Relaxed structures from a DFT study of Pt on Rh's site at the top of the slip by 1/6[11-2] on (111) in Rh (Fm-3m)

They can include metastable forms and reference structures, such as a clean host or a free molecule. Learned potentials proposed many of the starting structures, and made any amorphous part.

A guest at one site (PtRh119), relaxed in r2SCAN with the slip held:
120
Lattice="8.0634 -4.6554 0 0 9.3109 0 -0.5913 1.2104 22.0072" pbc="T T T"
Rh 5.376 -1.552 1.066
Rh 1.344 0.776 1.065
Rh 4.032 0.776 1.065
Rh 6.72 0.776 1.066
Rh 0 3.103 1.065
Rh 2.688 3.104 1.066
Rh 5.375 3.103 1.065
Rh 1.344 5.432 1.066
Rh 4.032 5.432 1.066
Rh 6.72 5.431 1.066
Rh 0 7.759 1.066
Rh 2.688 7.76 1.065
Rh 4.032 -0.777 3.259
Rh 6.719 -0.776 3.261
Rh 0 1.552 3.259
Rh 2.688 1.552 3.258
Rh 5.376 1.552 3.259
Rh 1.343 3.88 3.259
Rh 4.032 3.88 3.259
Rh 6.721 3.88 3.262
Rh 0 6.207 3.259
Rh 2.688 6.207 3.261
Rh 5.376 6.207 3.259
Rh 1.344 8.534 3.259
Rh 6.719 -2.328 5.455
Rh 2.688 -0.001 5.452
Rh 5.376 0 5.456
Rh 1.343 2.328 5.452
Rh 4.033 2.328 5.452
Rh 6.72 2.327 5.454
Rh 0.001 4.655 5.454
Rh 2.688 4.655 5.456
Rh 5.375 4.656 5.454
Rh 1.344 6.983 5.455
Rh 4.032 6.984 5.454
Rh 0 9.311 5.454
Rh 5.378 -1.552 7.646
Rh 1.333 0.769 7.626
Rh 4.04 0.77 7.632
Rh 6.722 0.775 7.645
Rh 0.001 3.104 7.647
Rh 2.686 3.113 7.632
Rh 5.376 3.104 7.645
Rh 1.345 5.434 7.646
Rh 4.033 5.434 7.645
Rh 6.718 5.43 7.645
Rh -0.002 7.758 7.645
Rh 2.688 7.759 7.647
Rh 4.038 -0.792 9.834
Rh 6.718 -0.775 9.833
Rh -0.016 1.551 9.833
Pt 2.694 1.555 9.845
Rh 5.392 1.553 9.834
Rh 1.334 3.893 9.834
Rh 4.041 3.894 9.834
Rh 6.719 3.879 9.831
Rh 0 6.206 9.832
Rh 2.687 6.205 9.833
Rh 5.375 6.208 9.832
Rh 1.336 8.522 9.833
Rh 4.787 -1.896 12.117
Rh 7.472 -1.891 12.116
Rh 0.751 0.434 12.115
Rh 3.444 0.425 12.137
Rh 6.129 0.434 12.116
Rh 2.09 2.77 12.137
Rh 4.785 2.763 12.117
Rh 7.472 2.762 12.113
Rh 0.752 5.093 12.118
Rh 3.44 5.091 12.116
Rh 6.128 5.09 12.113
Rh 2.098 7.417 12.116
Rh 7.471 -3.446 14.299
Rh 3.441 -1.118 14.301
Rh 6.129 -1.118 14.3
Rh 2.096 1.21 14.304
Rh 4.786 1.211 14.303
Rh 7.472 1.211 14.299
Rh 0.752 3.539 14.301
Rh 3.442 3.539 14.303
Rh 6.128 3.538 14.298
Rh 2.096 5.867 14.3
Rh 4.784 5.865 14.299
Rh 0.752 8.193 14.299
Rh 6.128 -2.669 16.49
Rh 2.096 -0.342 16.491
Rh 4.785 -0.342 16.491
Rh 7.472 -0.341 16.49
Rh 0.752 1.986 16.491
Rh 3.441 1.986 16.492
Rh 6.129 1.986 16.491
Rh 2.096 4.314 16.491
Rh 4.785 4.314 16.491
Rh 7.472 4.314 16.489
Rh 0.753 6.642 16.49
Rh 3.441 6.642 16.491
Rh 4.784 -1.893 18.685
Rh 7.472 -1.893 18.685
Rh 0.753 0.434 18.685
Rh 3.44 0.434 18.685
Rh 6.128 0.435 18.686
Rh 2.096 2.762 18.686
Rh 4.784 2.762 18.685
Rh 7.472 2.762 18.685
Rh 0.752 5.09 18.685
Rh 3.441 5.09 18.686
Rh 6.128 5.09 18.685
Rh 2.097 7.417 18.685
Rh 7.472 -3.445 20.879
Rh 3.44 -1.117 20.879
Rh 6.128 -1.117 20.879
Rh 2.096 1.21 20.879
Rh 4.784 1.21 20.88
Rh 7.472 1.211 20.879
Rh 0.753 3.538 20.879
Rh 3.44 3.538 20.879
Rh 6.128 3.538 20.879
Rh 2.096 5.866 20.88
Rh 4.784 5.866 20.88
Rh 0.753 8.194 20.879

A guest at one site (PtRh119), relaxed in r2SCAN with the slip held:
120
Lattice="8.0634 -4.6554 0 0 9.3109 0 -0.5913 1.2104 22.0072" pbc="T T T"
Rh 5.375 -1.552 1.066
Rh 1.344 0.776 1.063
Rh 4.032 0.776 1.064
Rh 6.72 0.776 1.065
Rh 0 3.104 1.064
Rh 2.688 3.104 1.065
Rh 5.376 3.104 1.066
Rh 1.344 5.431 1.066
Rh 4.032 5.431 1.065
Rh 6.719 5.431 1.064
Rh 0 7.759 1.064
Rh 2.688 7.758 1.064
Rh 4.031 -0.775 3.26
Rh 6.719 -0.776 3.259
Rh -0.001 1.552 3.256
Rh 2.689 1.552 3.256
Rh 5.376 1.552 3.259
Rh 1.344 3.879 3.261
Rh 4.032 3.88 3.259
Rh 6.72 3.88 3.261
Rh 0 6.207 3.259
Rh 2.688 6.207 3.259
Rh 5.375 6.207 3.259
Rh 1.344 8.534 3.255
Rh 2.697 -0.005 5.44
Rh 1.344 2.338 5.441
Rh -0.009 9.306 5.44
Rh 6.719 -2.327 5.455
Rh 5.378 -0.001 5.455
Rh 4.032 2.328 5.455
Rh 6.717 2.326 5.455
Rh 0 4.658 5.454
Rh 2.688 4.658 5.455
Rh 5.373 4.654 5.455
Rh 1.344 6.982 5.454
Rh 4.034 6.982 5.454
Rh 5.376 -1.552 7.649
Pt 1.341 0.774 7.644
Rh 4.049 0.776 7.649
Rh 6.72 0.775 7.649
Rh -0.007 3.118 7.649
Rh 2.697 3.119 7.649
Rh 5.376 3.104 7.649
Rh 1.344 5.432 7.649
Rh 4.032 5.432 7.648
Rh 6.702 5.431 7.649
Rh -0.009 7.744 7.649
Rh 2.696 7.745 7.649
Rh 4.032 -0.776 9.836
Rh 6.718 -0.775 9.837
Rh 2.693 1.555 9.85
Rh 5.377 1.553 9.836
Rh 1.344 3.88 9.836
Rh 4.034 3.88 9.836
Rh 6.719 3.879 9.835
Rh -0.001 6.205 9.836
Rh 2.688 6.206 9.836
Rh 5.373 6.208 9.836
Rh -0.006 1.557 9.85
Rh 1.346 8.527 9.85
Rh 4.785 -1.893 12.115
Rh 7.471 -1.894 12.116
Rh 0.753 0.435 12.12
Rh 3.441 0.433 12.119
Rh 6.128 0.435 12.115
Rh 2.096 2.764 12.119
Rh 4.784 2.762 12.115
Rh 7.472 2.762 12.115
Rh 0.753 5.09 12.116
Rh 3.441 5.09 12.115
Rh 6.128 5.09 12.115
Rh 2.096 7.417 12.116
Rh 7.472 -3.445 14.3
Rh 3.44 -1.118 14.299
Rh 6.128 -1.117 14.299
Rh 2.097 1.211 14.301
Rh 4.785 1.21 14.299
Rh 7.472 1.21 14.298
Rh 0.752 3.538 14.299
Rh 3.441 3.539 14.299
Rh 6.128 3.538 14.298
Rh 2.097 5.866 14.299
Rh 4.784 5.866 14.298
Rh 0.752 8.193 14.299
Rh 6.128 -2.669 16.489
Rh 2.097 -0.341 16.489
Rh 4.784 -0.341 16.49
Rh 7.472 -0.341 16.489
Rh 0.753 1.986 16.49
Rh 3.441 1.986 16.49
Rh 6.128 1.986 16.489
Rh 2.097 4.314 16.49
Rh 4.784 4.314 16.489
Rh 7.472 4.314 16.489
Rh 0.753 6.642 16.489
Rh 3.44 6.642 16.489
Rh 4.784 -1.893 18.684
Rh 7.472 -1.893 18.684
Rh 0.752 0.434 18.684
Rh 3.441 0.434 18.685
Rh 6.128 0.435 18.684
Rh 2.097 2.762 18.684
Rh 4.784 2.762 18.684
Rh 7.472 2.762 18.684
Rh 0.753 5.09 18.684
Rh 3.44 5.09 18.684
Rh 6.128 5.09 18.684
Rh 2.097 7.418 18.684
Rh 7.472 -3.445 20.878
Rh 3.441 -1.117 20.879
Rh 6.129 -1.117 20.878
Rh 2.097 1.21 20.878
Rh 4.784 1.21 20.879
Rh 7.472 1.211 20.879
Rh 0.753 3.538 20.878
Rh 3.44 3.538 20.878
Rh 6.128 3.538 20.879
Rh 2.096 5.866 20.879
Rh 4.784 5.866 20.879
Rh 0.752 8.194 20.878

A guest at one site (PtRh119), relaxed in r2SCAN with the slip held:
120
Lattice="8.0634 -4.6554 0 0 9.3109 0 -0.5913 1.2104 22.0072" pbc="T T T"
Rh 5.375 -1.552 1.064
Rh 1.344 0.775 1.061
Rh 4.031 0.776 1.065
Rh 6.72 0.776 1.064
Rh -0.001 3.104 1.061
Rh 2.689 3.104 1.061
Rh 5.376 3.104 1.064
Rh 1.344 5.431 1.066
Rh 4.032 5.432 1.064
Rh 6.72 5.432 1.065
Rh 0 7.759 1.064
Rh 2.688 7.759 1.064
Rh -0.009 1.547 3.246
Rh 2.697 1.547 3.245
Rh 1.344 3.89 3.245
Rh 4.034 -0.777 3.259
Rh 6.719 -0.776 3.259
Rh 5.378 1.55 3.259
Rh 4.032 3.88 3.259
Rh 6.717 3.878 3.259
Rh 0 6.21 3.259
Rh 2.688 6.21 3.259
Rh 5.373 6.206 3.259
Rh 1.344 8.534 3.259
Rh 6.703 -2.328 5.458
Rh 2.696 -0.015 5.457
Rh 5.376 0 5.458
Pt 1.344 2.328 5.457
Rh 4.048 2.328 5.458
Rh 6.719 2.328 5.458
Rh -0.009 4.67 5.458
Rh 2.696 4.67 5.458
Rh 5.376 4.656 5.458
Rh 1.344 6.983 5.458
Rh 4.032 6.983 5.458
Rh -0.008 9.296 5.458
Rh 5.373 -1.55 7.652
Rh 1.344 0.766 7.666
Rh 4.032 0.776 7.652
Rh 6.717 0.777 7.652
Rh -0.009 3.109 7.666
Rh 2.697 3.109 7.666
Rh 5.378 3.105 7.652
Rh 1.344 5.432 7.652
Rh 4.034 5.433 7.652
Rh 6.719 5.431 7.652
Rh 0 7.756 7.652
Rh 2.688 7.756 7.652
Rh 4.032 -0.776 9.835
Rh 6.72 -0.776 9.834
Rh -0.001 1.551 9.839
Rh 2.689 1.551 9.839
Rh 5.376 1.552 9.835
Rh 1.343 3.881 9.84
Rh 4.031 3.879 9.834
Rh 6.72 3.879 9.836
Rh 0 6.208 9.836
Rh 2.688 6.207 9.836
Rh 5.376 6.207 9.836
Rh 1.344 8.536 9.834
Rh 4.784 -1.893 12.114
Rh 7.472 -1.893 12.116
Rh 0.752 0.434 12.116
Rh 3.441 0.434 12.115
Rh 6.129 0.435 12.113
Rh 2.096 2.762 12.117
Rh 4.785 2.762 12.114
Rh 7.472 2.762 12.115
Rh 0.752 5.09 12.116
Rh 3.441 5.09 12.114
Rh 6.128 5.09 12.115
Rh 2.097 7.418 12.114
Rh 7.472 -3.445 14.298
Rh 3.44 -1.117 14.297
Rh 6.128 -1.117 14.297
Rh 2.097 1.21 14.298
Rh 4.784 1.211 14.298
Rh 7.472 1.21 14.297
Rh 0.752 3.538 14.299
Rh 3.441 3.538 14.297
Rh 6.128 3.538 14.297
Rh 2.097 5.866 14.298
Rh 4.784 5.866 14.297
Rh 0.753 8.193 14.298
Rh 6.128 -2.669 16.488
Rh 2.097 -0.342 16.488
Rh 4.784 -0.341 16.488
Rh 7.472 -0.341 16.488
Rh 0.753 1.986 16.488
Rh 3.441 1.986 16.488
Rh 6.128 1.986 16.488
Rh 2.096 4.314 16.488
Rh 4.784 4.314 16.488
Rh 7.472 4.314 16.488
Rh 0.753 6.642 16.488
Rh 3.44 6.642 16.488
Rh 4.784 -1.893 18.683
Rh 7.472 -1.893 18.683
Rh 0.752 0.435 18.682
Rh 3.441 0.434 18.683
Rh 6.128 0.434 18.682
Rh 2.097 2.762 18.683
Rh 4.784 2.762 18.684
Rh 7.472 2.762 18.683
Rh 0.753 5.09 18.683
Rh 3.44 5.09 18.682
Rh 6.128 5.09 18.683
Rh 2.096 7.418 18.683
Rh 7.472 -3.446 20.877
Rh 3.44 -1.117 20.877
Rh 6.128 -1.117 20.877
Rh 2.097 1.21 20.877
Rh 4.784 1.211 20.879
Rh 7.472 1.211 20.877
Rh 0.753 3.538 20.876
Rh 3.441 3.538 20.877
Rh 6.128 3.538 20.877
Rh 2.097 5.866 20.877
Rh 4.785 5.866 20.878
Rh 0.753 8.193 20.878

A guest at one site (PtRh119), relaxed in r2SCAN with the slip held:
120
Lattice="8.0634 -4.6554 0 0 9.3109 0 -0.5913 1.2104 22.0072" pbc="T T T"
Rh 5.378 -1.553 1.064
Rh 1.335 0.771 1.05
Rh 4.04 0.771 1.05
Rh 6.722 0.775 1.064
Rh 0 3.104 1.064
Rh 2.688 3.114 1.05
Rh 5.376 3.104 1.064
Rh 1.344 5.434 1.064
Rh 4.032 5.434 1.064
Rh 6.717 5.43 1.064
Rh -0.002 7.758 1.064
Rh 2.688 7.758 1.064
Rh 4.04 -0.791 3.262
Rh 6.719 -0.776 3.262
Rh -0.017 1.552 3.262
Pt 2.688 1.552 3.262
Rh 5.393 1.552 3.262
Rh 1.335 3.894 3.262
Rh 4.04 3.894 3.262
Rh 6.72 3.88 3.262
Rh 0 6.207 3.262
Rh 2.688 6.207 3.262
Rh 5.376 6.207 3.262
Rh 1.335 8.52 3.262
Rh 6.717 -2.326 5.461
Rh 2.688 -0.01 5.474
Rh 5.376 0 5.461
Rh 1.335 2.333 5.474
Rh 4.041 2.333 5.474
Rh 6.722 2.329 5.461
Rh -0.002 4.657 5.461
Rh 2.688 4.656 5.461
Rh 5.378 4.657 5.461
Rh 1.344 6.981 5.461
Rh 4.032 6.981 5.461
Rh -0.001 9.311 5.461
Rh 5.376 -1.552 7.652
Rh 1.343 0.775 7.655
Rh 4.033 0.775 7.655
Rh 6.72 0.776 7.652
Rh 0.001 3.104 7.651
Rh 2.688 3.105 7.655
Rh 5.375 3.103 7.651
Rh 1.343 5.431 7.652
Rh 4.032 5.431 7.652
Rh 6.719 5.432 7.652
Rh 0 7.759 7.652
Rh 2.688 7.759 7.651
Rh 4.032 -0.776 9.835
Rh 6.719 -0.777 9.834
Rh 0 1.552 9.835
Rh 2.688 1.552 9.836
Rh 5.376 1.552 9.835
Rh 1.344 3.88 9.836
Rh 4.032 3.88 9.836
Rh 6.72 3.88 9.834
Rh 0 6.207 9.835
Rh 2.687 6.207 9.834
Rh 5.375 6.207 9.835
Rh 1.344 8.534 9.835
Rh 4.784 -1.893 12.114
Rh 7.472 -1.893 12.113
Rh 0.752 0.434 12.114
Rh 3.44 0.434 12.114
Rh 6.128 0.435 12.114
Rh 2.096 2.762 12.114
Rh 4.784 2.762 12.114
Rh 7.472 2.762 12.113
Rh 0.752 5.09 12.114
Rh 3.441 5.09 12.114
Rh 6.128 5.09 12.114
Rh 2.097 7.417 12.114
Rh 7.472 -3.445 14.296
Rh 3.44 -1.117 14.297
Rh 6.128 -1.117 14.297
Rh 2.096 1.21 14.296
Rh 4.784 1.21 14.297
Rh 7.472 1.211 14.297
Rh 0.753 3.538 14.296
Rh 3.44 3.538 14.296
Rh 6.128 3.538 14.297
Rh 2.096 5.866 14.297
Rh 4.784 5.866 14.297
Rh 0.753 8.194 14.296
Rh 6.128 -2.669 16.488
Rh 2.096 -0.341 16.486
Rh 4.784 -0.341 16.488
Rh 7.472 -0.342 16.487
Rh 0.753 1.986 16.487
Rh 3.44 1.986 16.487
Rh 6.128 1.986 16.488
Rh 2.097 4.314 16.487
Rh 4.784 4.314 16.487
Rh 7.472 4.314 16.487
Rh 0.753 6.642 16.488
Rh 3.44 6.642 16.487
Rh 4.784 -1.893 18.682
Rh 7.472 -1.893 18.682
Rh 0.752 0.434 18.682
Rh 3.441 0.434 18.682
Rh 6.128 0.435 18.683
Rh 2.096 2.762 18.681
Rh 4.785 2.762 18.682
Rh 7.472 2.762 18.682
Rh 0.752 5.09 18.682
Rh 3.441 5.09 18.682
Rh 6.129 5.09 18.683
Rh 2.096 7.417 18.683
Rh 7.473 -3.445 20.878
Rh 3.441 -1.117 20.877
Rh 6.128 -1.117 20.877
Rh 2.097 1.209 20.873
Rh 4.784 1.211 20.878
Rh 7.472 1.211 20.877
Rh 0.752 3.539 20.874
Rh 3.441 3.539 20.873
Rh 6.128 3.538 20.877
Rh 2.096 5.865 20.878
Rh 4.784 5.866 20.877
Rh 0.752 8.194 20.877

A guest at one site (PtRh119), relaxed in r2SCAN with the slip held:
120
Lattice="8.0634 -4.6554 0 0 9.3109 0 -0.5913 1.2104 22.0072" pbc="T T T"
Rh 5.376 -1.552 1.067
Pt 1.344 0.776 1.067
Rh 4.049 0.776 1.067
Rh 6.719 0.776 1.067
Rh -0.009 3.118 1.067
Rh 2.696 3.118 1.067
Rh 5.376 3.104 1.067
Rh 1.344 5.431 1.067
Rh 4.032 5.431 1.067
Rh 6.703 5.431 1.067
Rh -0.009 7.744 1.067
Rh 2.696 7.744 1.067
Rh 4.032 -0.776 3.265
Rh 6.717 -0.775 3.265
Rh -0.009 1.557 3.279
Rh 2.697 1.557 3.278
Rh 5.378 1.553 3.265
Rh 1.344 3.88 3.265
Rh 4.034 3.881 3.265
Rh 6.719 3.879 3.265
Rh 0 6.205 3.265
Rh 2.688 6.205 3.265
Rh 5.373 6.209 3.265
Rh 1.344 8.525 3.279
Rh 6.72 -2.328 5.459
Rh 2.689 0 5.463
Rh 5.376 0 5.46
Rh 1.344 2.329 5.464
Rh 4.031 2.327 5.459
Rh 6.72 2.327 5.46
Rh 0 4.656 5.46
Rh 2.688 4.655 5.46
Rh 5.375 4.656 5.46
Rh 1.344 6.984 5.459
Rh 4.032 6.983 5.46
Rh -0.001 9.31 5.464
Rh 5.376 -1.552 7.65
Rh 1.344 0.776 7.653
Rh 4.032 0.776 7.652
Rh 6.719 0.776 7.651
Rh 0 3.104 7.652
Rh 2.688 3.104 7.652
Rh 5.375 3.103 7.65
Rh 1.344 5.432 7.65
Rh 4.032 5.431 7.651
Rh 6.719 5.431 7.652
Rh 0 7.759 7.652
Rh 2.688 7.759 7.652
Rh 4.031 -0.776 9.835
Rh 6.719 -0.776 9.834
Rh 0 1.552 9.835
Rh 2.688 1.552 9.834
Rh 5.376 1.552 9.834
Rh 1.344 3.879 9.835
Rh 4.032 3.88 9.834
Rh 6.72 3.88 9.835
Rh 0 6.207 9.834
Rh 2.688 6.207 9.834
Rh 5.375 6.207 9.834
Rh 1.344 8.535 9.834
Rh 4.784 -1.893 12.113
Rh 7.472 -1.893 12.112
Rh 0.752 0.434 12.113
Rh 3.441 0.434 12.113
Rh 6.128 0.435 12.113
Rh 2.096 2.762 12.113
Rh 4.784 2.762 12.113
Rh 7.472 2.762 12.113
Rh 0.753 5.09 12.113
Rh 3.441 5.09 12.113
Rh 6.128 5.09 12.113
Rh 2.097 7.418 12.113
Rh 7.472 -3.445 14.295
Rh 3.441 -1.117 14.296
Rh 6.128 -1.117 14.295
Rh 2.097 1.21 14.295
Rh 4.784 1.21 14.296
Rh 7.472 1.211 14.296
Rh 0.753 3.538 14.295
Rh 3.44 3.538 14.295
Rh 6.128 3.538 14.296
Rh 2.096 5.866 14.296
Rh 4.784 5.866 14.296
Rh 0.753 8.194 14.295
Rh 6.128 -2.669 16.486
Rh 2.097 -0.342 16.486
Rh 4.784 -0.341 16.488
Rh 7.472 -0.341 16.486
Rh 0.753 1.986 16.485
Rh 3.441 1.987 16.486
Rh 6.128 1.986 16.486
Rh 2.097 4.314 16.486
Rh 4.785 4.314 16.487
Rh 7.472 4.314 16.486
Rh 0.753 6.641 16.487
Rh 3.44 6.642 16.486
Rh 4.784 -1.893 18.681
Rh 7.471 -1.893 18.678
Rh 0.753 0.433 18.678
Rh 3.44 0.435 18.683
Rh 6.128 0.435 18.681
Rh 2.097 2.763 18.678
Rh 4.784 2.762 18.681
Rh 7.472 2.762 18.681
Rh 0.753 5.089 18.683
Rh 3.44 5.09 18.681
Rh 6.129 5.09 18.683
Rh 2.097 7.418 18.681
Rh 7.463 -3.45 20.862
Rh 3.443 -1.119 20.876
Rh 6.128 -1.117 20.876
Rh 2.105 1.206 20.862
Rh 4.787 1.209 20.876
Rh 7.472 1.213 20.876
Rh 0.753 3.548 20.863
Rh 3.441 3.538 20.876
Rh 6.126 3.537 20.876
Rh 2.097 5.868 20.876
Rh 4.782 5.865 20.876
Rh 0.753 8.193 20.876
